Relaxed surfaces of WCu2O4 (Pbcn)

Miller indices refer to the conventional cell with roughly a = 11.8 Å, b = 6.0 Å, c = 5.0 Å. A slab's termination, or an adsorbate's site, needn't be the most stable one. Unless it was free, the lattice is the bulk crystal's, which may come from another functional.

A (010) slab with CO added as an adsorbate (1 C, 16 Cu, 33 O and 8 W atoms), relaxed in r2SCAN with the first 18 atoms held:
58
Lattice="5.037 0 0 0 11.789 0 0 0 25.552" pbc="T T F"
O 2.332 4.858 5.888
O 0.162 6.952 5.901
Cu 2.764 3.089 6.273
Cu 4.765 8.721 6.286
O 3.176 1.308 6.369
O 4.359 10.504 6.373
W 1.252 5.904 6.864
W 3.772 0.016 7.444
O 0.319 4.743 7.846
O 2.195 7.059 7.843
O 0.297 1.046 7.941
O 2.212 10.757 7.945
Cu 0.355 2.909 7.982
Cu 2.163 8.893 7.975
O 2.819 1.028 9.054
O 4.728 10.771 9.056
Cu 2.917 2.873 9.184
Cu 4.634 8.925 9.169
O 3.097 4.664 9.393
O 4.465 7.133 9.389
W 1.254 0 9.547
W 3.791 5.894 10.471
O 0.661 1.256 10.652
O 1.857 10.543 10.657
Cu 0.458 3.039 10.825
Cu 2.074 8.76 10.814
O 0.304 4.87 10.96
O 2.242 6.933 10.968
O 2.826 4.874 12.088
O 4.765 6.941 12.083
Cu 4.601 8.772 12.218
Cu 2.982 3.046 12.257
O 3.156 1.263 12.431
O 4.369 10.56 12.365
W 1.276 5.915 12.577
W 3.719 11.75 13.507
O 0.594 4.667 13.648
O 1.96 7.139 13.668
Cu 0.387 2.873 13.777
Cu 2.091 8.936 13.887
O 0.237 1.052 14.022
O 2.158 10.781 13.966
O 2.74 1.082 15.128
Cu 2.796 2.938 15.056
Cu 4.66 8.932 15.074
O 4.662 10.797 15.104
O 2.877 4.758 15.223
O 4.731 7.096 15.185
W 1.17 0.113 15.634
W 3.795 5.953 16.183
O 1.766 10.549 16.65
O 0.567 1.339 16.746
Cu 2.212 8.769 16.713
O 2.686 7.004 17.127
O 4.867 4.92 17.169
Cu 0.972 3.368 17.256
C 2.478 3 18.181
O 3.384 2.674 18.782

A (010) slab with H2O added as an adsorbate (16 Cu, 2 H, 33 O and 8 W atoms), relaxed in r2SCAN with the first 18 atoms held:
59
Lattice="5.037 0 0 0 11.789 0 0 0 25.552" pbc="T T F"
O 2.332 4.858 5.888
O 0.162 6.952 5.901
Cu 2.764 3.089 6.273
Cu 4.765 8.721 6.286
O 3.176 1.308 6.369
O 4.359 10.504 6.373
W 1.252 5.904 6.864
W 3.772 0.016 7.444
O 0.319 4.743 7.846
O 2.195 7.059 7.843
O 0.297 1.046 7.941
O 2.212 10.757 7.945
Cu 0.355 2.909 7.982
Cu 2.163 8.893 7.975
O 2.819 1.028 9.054
O 4.728 10.771 9.056
Cu 2.917 2.873 9.184
Cu 4.634 8.925 9.169
O 3.095 4.663 9.401
O 4.461 7.134 9.39
W 1.255 0 9.546
W 3.777 5.904 10.476
O 0.662 1.257 10.65
O 1.855 10.543 10.659
Cu 0.456 3.041 10.817
Cu 2.064 8.759 10.818
O 0.29 4.868 10.973
O 2.226 6.932 10.965
O 2.812 4.875 12.096
O 4.74 6.932 12.086
Cu 2.975 3.047 12.233
Cu 4.581 8.762 12.222
O 3.184 1.261 12.37
O 4.377 10.548 12.37
W 1.256 5.9 12.582
W 3.775 0.007 13.477
O 0.596 4.664 13.673
O 1.917 7.147 13.66
Cu 0.401 2.877 13.872
Cu 2.103 8.936 13.853
O 0.297 1.033 13.979
O 2.206 10.781 13.957
O 2.804 1.063 15.077
Cu 2.87 2.934 15.064
Cu 4.632 8.886 15.085
O 4.732 10.752 15.081
O 4.642 7.05 15.211
O 2.897 4.767 15.27
W 1.258 0.004 15.575
W 3.74 5.951 16.291
O 1.883 10.501 16.633
O 0.65 1.262 16.681
Cu 2.251 8.709 16.663
Cu 0.177 3.013 16.789
O 2.416 6.889 17.128
O 4.744 4.74 17.194
H 0.832 6.963 17.811
O 4.938 7.265 17.923
H 4.664 6.989 18.804

A (010) slab with H2O added as an adsorbate (16 Cu, 2 H, 33 O and 8 W atoms), relaxed in r2SCAN with the first 18 atoms held:
59
Lattice="5.037 0 0 0 11.789 0 0 0 25.552" pbc="T T F"
O 2.332 4.858 5.888
O 0.162 6.952 5.901
Cu 2.764 3.089 6.273
Cu 4.765 8.721 6.286
O 3.176 1.308 6.369
O 4.359 10.504 6.373
W 1.252 5.904 6.864
W 3.772 0.016 7.444
O 0.319 4.743 7.846
O 2.195 7.059 7.843
O 0.297 1.046 7.941
O 2.212 10.757 7.945
Cu 0.355 2.909 7.982
Cu 2.163 8.893 7.975
O 2.819 1.028 9.054
O 4.728 10.771 9.056
Cu 2.917 2.873 9.184
Cu 4.634 8.925 9.169
O 3.094 4.663 9.402
O 4.46 7.134 9.393
W 1.255 -0.001 9.546
W 3.774 5.904 10.477
O 0.662 1.256 10.65
O 1.854 10.542 10.659
Cu 0.454 3.04 10.814
Cu 2.061 8.758 10.821
O 0.287 4.866 10.973
O 2.223 6.931 10.968
O 2.809 4.869 12.095
O 4.738 6.927 12.09
Cu 2.974 3.041 12.232
Cu 4.582 8.756 12.227
O 3.183 1.256 12.375
O 4.376 10.543 12.371
W 1.253 5.892 12.583
W 3.773 0 13.48
O 0.593 4.656 13.673
O 1.915 7.139 13.662
Cu 0.398 2.869 13.878
Cu 2.1 8.928 13.852
O 0.295 1.025 13.984
O 2.205 10.772 13.958
O 2.802 1.054 15.083
Cu 2.867 2.924 15.064
Cu 4.631 8.875 15.087
O 4.73 10.742 15.082
O 4.642 7.039 15.222
O 2.898 4.758 15.262
W 1.256 11.784 15.578
W 3.733 5.939 16.294
O 1.884 10.491 16.634
O 0.645 1.249 16.686
Cu 2.246 8.7 16.663
Cu 0.162 2.996 16.796
O 2.397 6.879 17.117
O 4.722 4.72 17.202
H 0.827 6.956 17.77
O 4.93 7.237 17.924
H 4.696 6.915 18.8

A (010) slab with H2O added as an adsorbate (16 Cu, 2 H, 33 O and 8 W atoms), relaxed in r2SCAN with the first 18 atoms held:
59
Lattice="5.037 0 0 0 11.789 0 0 0 25.552" pbc="T T F"
O 2.332 4.858 5.888
O 0.162 6.952 5.901
Cu 2.764 3.089 6.273
Cu 4.765 8.721 6.286
O 3.176 1.308 6.369
O 4.359 10.504 6.373
W 1.252 5.904 6.864
W 3.772 0.016 7.444
O 0.319 4.743 7.846
O 2.195 7.059 7.843
O 0.297 1.046 7.941
O 2.212 10.757 7.945
Cu 0.355 2.909 7.982
Cu 2.163 8.893 7.975
O 2.819 1.028 9.054
O 4.728 10.771 9.056
Cu 2.917 2.873 9.184
Cu 4.634 8.925 9.169
O 3.092 4.66 9.425
O 4.453 7.134 9.406
W 1.255 -0.001 9.545
W 3.759 5.914 10.496
O 0.661 1.258 10.648
O 1.858 10.544 10.655
Cu 0.45 3.039 10.828
Cu 2.049 8.76 10.843
O 0.271 4.864 11.001
O 2.205 6.929 10.981
O 2.795 4.872 12.122
O 4.709 6.915 12.109
Cu 2.957 3.043 12.229
Cu 4.579 8.747 12.212
O 3.19 1.259 12.326
O 4.398 10.54 12.293
W 1.232 5.877 12.603
W 3.803 11.784 13.407
O 0.584 4.666 13.728
O 1.842 7.143 13.683
Cu 2.068 8.929 13.751
O 0.331 1.017 13.907
Cu 0.44 2.861 13.852
O 2.235 10.757 13.896
O 2.86 1 15.036
O 4.742 10.755 15
Cu 2.95 2.843 15.113
Cu 4.591 8.927 15.134
O 3.038 4.638 15.334
O 4.431 7.17 15.463
W 1.288 11.765 15.49
W 4.063 5.674 16.365
O 0.699 1.217 16.618
Cu 0.568 3.001 16.614
O 1.816 10.507 16.631
O 0.493 4.781 16.888
Cu 1.402 8.909 17.276
O 3.157 6.087 17.82
H 1.859 6.673 18.016
O 1.006 7.274 18.028
H 0.558 7.21 18.875

A (010) slab (16 Cu, 32 O and 8 W atoms), relaxed in r2SCAN with the first 18 atoms held:
56
Lattice="5.037 0 0 0 11.789 0 0 0 25.552" pbc="T T F"
O 2.332 4.858 5.888
O 0.162 6.952 5.901
Cu 2.764 3.089 6.273
Cu 4.765 8.721 6.286
O 3.176 1.308 6.369
O 4.359 10.504 6.373
W 1.252 5.904 6.864
W 3.772 0.016 7.444
O 0.319 4.743 7.846
O 2.195 7.059 7.843
O 0.297 1.046 7.941
O 2.212 10.757 7.945
Cu 0.355 2.909 7.982
Cu 2.163 8.893 7.975
O 2.819 1.028 9.054
O 4.728 10.771 9.056
Cu 2.917 2.873 9.184
Cu 4.634 8.925 9.169
O 3.093 4.664 9.395
O 4.462 7.133 9.387
W 1.255 11.788 9.547
W 3.776 5.904 10.471
O 0.66 1.255 10.652
O 1.854 10.542 10.66
Cu 0.451 3.038 10.811
Cu 2.062 8.758 10.818
O 0.288 4.866 10.965
O 2.226 6.93 10.963
O 2.805 4.863 12.086
O 4.743 6.926 12.085
Cu 2.969 3.035 12.231
Cu 4.582 8.753 12.238
O 3.176 1.251 12.393
O 4.367 10.537 12.39
W 1.255 5.89 12.579
W 3.768 11.786 13.5
O 0.569 4.66 13.662
O 1.938 7.13 13.654
Cu 0.391 2.868 13.873
Cu 2.107 8.922 13.866
O 0.294 1.023 13.993
O 2.202 10.768 13.991
O 2.81 1.041 15.105
Cu 2.862 2.905 15.069
Cu 4.671 8.888 15.07
O 4.724 10.752 15.103
O 2.835 4.739 15.199
O 4.714 7.054 15.204
W 1.249 0.005 15.603
W 3.77 5.897 16.182
O 0.653 1.301 16.674
O 1.836 10.496 16.678
Cu 0.243 3.083 16.77
Cu 2.248 8.715 16.768
O 2.684 6.946 17.149
O 4.851 4.85 17.158
